Relaxed structures: F-43m SiC(110) on Pbcn MgTe2O5(001)

6 cells of SiC(110) on 1 of MgTe2O5(001), with [1-1-1] along [100]; the film is strained by −0.7% and −4.2% in the plane and +0.8% along its normal. The learned potential PET-MAD placed the film on the substrate, for up to three pairs of terminations. DFT then relaxed up to 6 Å on each side of the interface, with the rest of the substrate held and the rest of the film rigid, and the same atoms of each slab alone.

The interface (72 C, 14 Mg, 70 O, 72 Si and 28 Te atoms), relaxed in r2SCAN+rVV10:
256
Lattice="7.2171 0 0 0 10.5865 0 0 0 53.76" pbc="T T F"
Te 4.749 9.116 7.349
Te 6.075 3.821 7.351
O 4.499 4.698 7.693
O 6.326 9.992 7.69
O 5.9 2.233 8.343
O 4.917 7.529 8.341
O 0.078 4.672 8.568
O 3.526 9.963 8.568
Mg 0.074 0.663 8.887
Mg 3.531 5.957 8.887
O 1.459 2.101 9.098
O 2.141 7.391 9.103
O 2.524 4.588 9.932
O 1.083 9.883 9.934
Te 0.975 3.573 10.113
Te 2.631 8.864 10.116
Te 4.531 1.651 10.206
Te 6.293 6.943 10.206
O 6.136 0.743 10.542
O 4.688 6.036 10.544
O 4.928 3.147 11.276
O 5.9 8.439 11.279
O 3.588 0.653 11.665
Mg 3.588 4.689 11.696
O 0.022 5.948 11.663
Mg 0.018 9.984 11.696
O 2.184 3.142 12.087
O 1.425 8.435 12.087
O 1.075 0.698 12.87
O 2.534 5.991 12.87
Te 2.648 1.641 13.131
Te 0.96 6.934 13.131
Te 6.257 3.653 13.2
Te 4.569 8.946 13.2
O 4.683 4.596 13.461
O 6.142 9.889 13.461
O 5.841 2.166 14.255
O 4.985 7.459 14.255
Mg 0 0.598 14.65
O 0 4.642 14.65
Mg 3.609 5.891 14.65
O 3.609 9.936 14.65
O 1.376 2.166 15.045
O 2.232 7.459 15.045
O 2.534 4.596 15.84
O 1.075 9.889 15.84
Te 0.96 3.653 16.101
Te 2.648 8.946 16.101
Te 4.569 1.641 16.17
Te 6.257 6.934 16.17
O 6.142 0.698 16.43
O 4.683 5.991 16.43
O 4.985 3.128 17.225
O 5.841 8.421 17.225
O 3.609 0.651 17.62
Mg 3.609 4.695 17.62
O 0 5.944 17.62
Mg 0 9.989 17.62
O 2.232 3.128 18.015
O 1.376 8.421 18.015
O 1.075 0.698 18.81
O 2.534 5.991 18.81
Te 2.648 1.641 19.07
Te 6.257 3.653 19.139
Te 0.96 6.934 19.07
Te 4.569 8.946 19.139
O 4.683 4.596 19.4
O 6.142 9.889 19.4
O 5.841 2.166 20.195
O 4.985 7.459 20.195
Mg 0 0.598 20.59
O 0 4.642 20.59
Mg 3.609 5.891 20.59
O 3.609 9.936 20.59
O 1.376 2.166 20.985
O 2.232 7.459 20.985
O 2.534 4.596 21.779
O 1.075 9.889 21.779
Te 0.96 3.653 22.04
Te 2.648 8.946 22.04
Te 4.569 1.641 22.109
Te 6.257 6.934 22.109
O 4.728 5.934 22.324
O 6.139 0.671 22.37
O 4.985 3.118 23.183
O 5.83 8.314 23.333
O 0.189 5.89 23.448
O 3.576 0.642 23.524
Mg 3.668 4.703 23.588
Mg 7.201 9.99 23.588
O 2.26 3.139 23.945
O 1.339 8.43 23.964
O 1.034 0.719 24.776
O 2.737 6.208 24.776
Te 0.992 6.833 24.933
Te 6.409 3.611 24.986
Te 2.648 1.673 25.061
O 5.128 4.955 25.061
Te 4.51 8.938 25.226
O 6.01 10.01 25.432
O 0.405 4.768 26.127
O 5.757 2.432 26.268
Mg 7.005 0.899 26.416
O 3.162 4.017 26.549
Mg 4.076 5.78 26.51
O 4.841 7.67 26.549
O 3.236 9.963 26.632
O 1.323 2.228 26.809
Te 1.974 8.762 27.457
Te 1.629 3.968 27.554
O 2.726 6.141 27.941
O 0.587 10.069 27.853
C 5.348 5.072 29.229
C 2.921 3.26 29.345
C 0.542 6.896 29.341
C 2.926 8.533 29.33
C 5.332 10.405 29.273
C 0.479 1.62 29.411
Si 7.115 5.227 29.403
Si 2.321 6.748 29.387
Si 7.118 10.514 29.362
Si 4.692 3.466 29.486
Si 4.715 8.782 29.462
Si 2.197 1.665 29.63
Si 4.774 0.656 30.814
Si 4.782 5.938 30.797
C 5.326 7.723 30.838
Si 7.169 7.741 30.828
C 0.519 9.512 30.84
C 2.946 0.628 30.905
C 5.314 2.435 30.878
Si 7.145 2.48 30.891
C 0.528 4.234 30.883
Si 2.349 4.193 30.922
C 2.962 5.926 30.902
Si 2.326 9.476 30.89
C 5.34 5.098 32.416
Si 7.167 5.111 32.44
Si 2.353 6.835 32.434
C 0.519 6.878 32.428
C 2.933 8.604 32.423
Si 4.764 8.616 32.426
C 5.335 10.388 32.416
Si 7.165 10.389 32.42
C 0.513 1.58 32.454
Si 2.341 1.55 32.472
C 2.929 3.312 32.457
Si 4.758 3.33 32.451
C 2.936 0.667 33.992
Si 4.768 0.669 33.976
C 5.336 2.443 33.987
Si 7.165 2.445 33.995
C 0.524 4.215 33.986
Si 2.351 4.206 33.996
C 2.932 5.972 33.986
Si 4.763 5.967 33.973
C 5.337 7.739 33.977
Si 7.17 7.737 33.979
C 0.525 9.508 33.976
Si 2.352 9.488 33.982
C 0.524 1.563 35.535
Si 2.355 1.558 35.535
C 2.93 3.328 35.535
Si 4.761 3.322 35.535
C 5.336 5.092 35.535
Si 7.167 5.087 35.535
C 0.524 6.857 35.535
Si 2.355 6.851 35.535
C 2.93 8.621 35.535
Si 4.761 8.616 35.535
C 5.336 10.385 35.535
Si 7.167 10.38 35.535
C 2.93 0.681 37.085
Si 4.761 0.676 37.084
C 5.336 2.446 37.085
Si 7.167 2.44 37.084
C 0.524 4.21 37.085
Si 2.355 4.205 37.084
C 2.93 5.974 37.085
Si 4.761 5.969 37.084
C 5.336 7.739 37.085
Si 7.167 7.733 37.084
C 0.524 9.503 37.085
Si 2.355 9.498 37.084
C 0.524 1.563 38.635
Si 2.355 1.558 38.634
C 2.93 3.328 38.635
Si 4.761 3.322 38.634
C 5.336 5.092 38.635
Si 7.167 5.087 38.634
C 0.524 6.857 38.635
Si 2.355 6.851 38.634
C 2.93 8.621 38.635
Si 4.761 8.616 38.634
C 5.336 10.385 38.635
Si 7.167 10.38 38.634
C 2.93 0.681 40.184
Si 4.761 0.676 40.184
C 5.336 2.446 40.184
Si 7.167 2.44 40.184
C 0.524 4.21 40.184
Si 2.355 4.205 40.184
C 2.93 5.974 40.184
Si 4.761 5.969 40.184
C 5.336 7.739 40.184
Si 7.167 7.733 40.184
C 0.524 9.503 40.184
Si 2.355 9.498 40.184
C 0.524 1.56 41.728
Si 2.355 1.555 41.734
C 2.93 3.325 41.728
Si 4.761 3.32 41.734
C 5.335 5.089 41.728
Si 7.167 5.084 41.734
Si 2.355 6.849 41.734
C 0.524 6.854 41.728
C 2.93 8.618 41.728
Si 4.761 8.613 41.734
C 5.335 10.383 41.728
Si 7.167 10.377 41.734
C 2.925 0.683 43.287
Si 4.757 0.677 43.259
C 5.331 2.448 43.287
Si 7.163 2.442 43.259
C 0.519 4.212 43.287
Si 2.351 4.206 43.259
C 2.925 5.977 43.287
Si 4.757 5.971 43.259
C 5.331 7.741 43.287
Si 7.163 7.735 43.259
C 0.519 9.505 43.287
Si 2.351 9.499 43.259
C 0.53 1.543 44.829
C 2.936 3.308 44.829
C 5.342 5.072 44.829
C 0.53 6.837 44.829
C 2.936 8.601 44.829
C 5.342 10.366 44.829
Si 2.351 1.553 44.876
Si 4.757 3.317 44.876
Si 7.162 5.082 44.876
Si 2.351 6.846 44.876
Si 4.757 8.61 44.876
Si 7.162 10.375 44.876
Si 4.635 0.855 46.14
Si 7.041 2.62 46.14
Si 2.23 4.384 46.14
Si 4.635 6.149 46.14
Si 7.041 7.913 46.14
Si 2.23 9.677 46.14
C 2.929 0.669 46.397
C 5.335 2.433 46.397
C 0.524 4.197 46.397
C 2.929 5.962 46.397
C 5.335 7.726 46.397
C 0.524 9.491 46.397

The strained slab of F-43m SiC(110) alone (72 C and 72 Si atoms), relaxed in r2SCAN+rVV10:
144
Lattice="7.2171 0 0 0 10.5865 0 0 0 30.24" pbc="T T F"
C 0.509 1.587 6.558
C 2.915 3.352 6.558
C 5.321 5.117 6.558
C 0.509 6.881 6.558
C 2.914 8.645 6.557
C 5.319 10.41 6.558
Si 2.231 1.754 6.816
Si 4.637 3.518 6.816
Si 7.043 5.282 6.817
Si 2.231 7.047 6.816
Si 4.636 8.811 6.816
Si 7.042 10.576 6.816
C 2.932 0.688 8.133
Si 4.753 0.697 8.088
C 5.337 2.453 8.133
Si 7.159 2.461 8.087
C 0.527 4.217 8.134
Si 2.348 4.226 8.087
C 2.933 5.982 8.134
Si 4.754 5.99 8.088
C 5.338 7.746 8.133
Si 7.16 7.755 8.087
C 0.526 9.511 8.134
Si 2.347 9.519 8.087
C 0.516 1.596 9.684
Si 2.347 1.589 9.707
C 2.92 3.361 9.685
Si 4.751 3.353 9.707
C 5.327 5.125 9.685
Si 7.158 5.117 9.707
C 0.515 6.889 9.685
Si 2.346 6.882 9.707
Si 4.752 8.645 9.707
C 2.921 8.654 9.685
C 5.325 10.417 9.685
Si 7.156 10.411 9.707
C 2.927 0.705 11.245
Si 4.758 0.699 11.24
C 5.333 2.47 11.245
Si 7.163 2.463 11.239
C 0.521 4.233 11.245
Si 2.352 4.228 11.24
C 2.927 5.999 11.245
Si 4.758 5.992 11.24
C 5.333 7.763 11.246
Si 7.163 7.757 11.24
C 0.521 9.528 11.245
Si 2.351 9.521 11.24
C 0.519 1.59 12.795
Si 2.35 1.585 12.795
Si 4.756 3.349 12.795
C 2.925 3.355 12.795
C 5.331 5.119 12.795
Si 7.162 5.114 12.795
C 0.519 6.884 12.795
Si 2.35 6.878 12.795
C 2.925 8.648 12.795
Si 4.756 8.643 12.795
C 5.331 10.412 12.795
Si 7.162 10.407 12.795
C 2.925 0.708 14.345
Si 4.756 0.703 14.345
C 5.331 2.473 14.345
Si 7.162 2.467 14.345
C 0.519 4.237 14.345
Si 2.35 4.232 14.345
C 2.925 6.001 14.345
Si 4.756 5.996 14.345
C 5.331 7.766 14.345
Si 7.162 7.761 14.345
C 0.519 9.53 14.345
Si 2.35 9.525 14.345
C 0.519 1.59 15.895
Si 2.35 1.585 15.895
Si 4.756 3.349 15.895
C 2.925 3.355 15.895
C 5.331 5.119 15.895
Si 7.162 5.114 15.895
C 0.519 6.884 15.895
Si 2.35 6.878 15.895
C 2.925 8.648 15.895
Si 4.756 8.643 15.895
C 5.331 10.412 15.895
Si 7.162 10.407 15.895
C 2.925 0.708 17.445
Si 4.756 0.703 17.445
C 5.331 2.473 17.445
Si 7.162 2.467 17.445
C 0.519 4.237 17.445
Si 2.35 4.232 17.445
C 2.925 6.001 17.445
Si 4.756 5.996 17.445
C 5.331 7.766 17.445
Si 7.162 7.761 17.445
C 0.519 9.53 17.445
Si 2.35 9.525 17.445
C 0.519 1.587 18.988
Si 2.35 1.583 18.995
Si 4.756 3.347 18.995
C 2.925 3.352 18.988
C 5.33 5.116 18.988
Si 7.162 5.111 18.995
C 0.519 6.881 18.988
Si 2.35 6.876 18.995
C 2.925 8.645 18.988
Si 4.756 8.64 18.995
C 5.33 10.41 18.988
Si 7.162 10.405 18.995
C 2.92 0.71 20.547
Si 4.752 0.705 20.519
C 5.326 2.475 20.547
Si 7.158 2.469 20.519
C 0.514 4.239 20.547
Si 2.346 4.233 20.519
C 2.92 6.004 20.547
Si 4.752 5.998 20.519
C 5.326 7.768 20.547
Si 7.158 7.762 20.519
C 0.514 9.533 20.547
Si 2.346 9.527 20.519
C 0.525 1.57 22.089
Si 2.346 1.58 22.137
C 2.931 3.335 22.089
Si 4.752 3.344 22.137
C 5.337 5.099 22.089
Si 7.157 5.109 22.137
C 0.525 6.864 22.089
Si 2.346 6.873 22.137
C 2.931 8.628 22.089
Si 4.752 8.637 22.137
C 5.337 10.393 22.089
Si 7.157 10.402 22.137
Si 4.63 0.882 23.4
Si 7.036 2.647 23.4
Si 2.225 4.411 23.4
Si 4.63 6.176 23.4
Si 7.036 7.94 23.4
Si 2.225 9.704 23.4
C 2.924 0.696 23.657
C 5.33 2.46 23.657
C 0.519 4.224 23.657
C 2.924 5.989 23.657
C 5.33 7.753 23.657
C 0.519 9.518 23.657
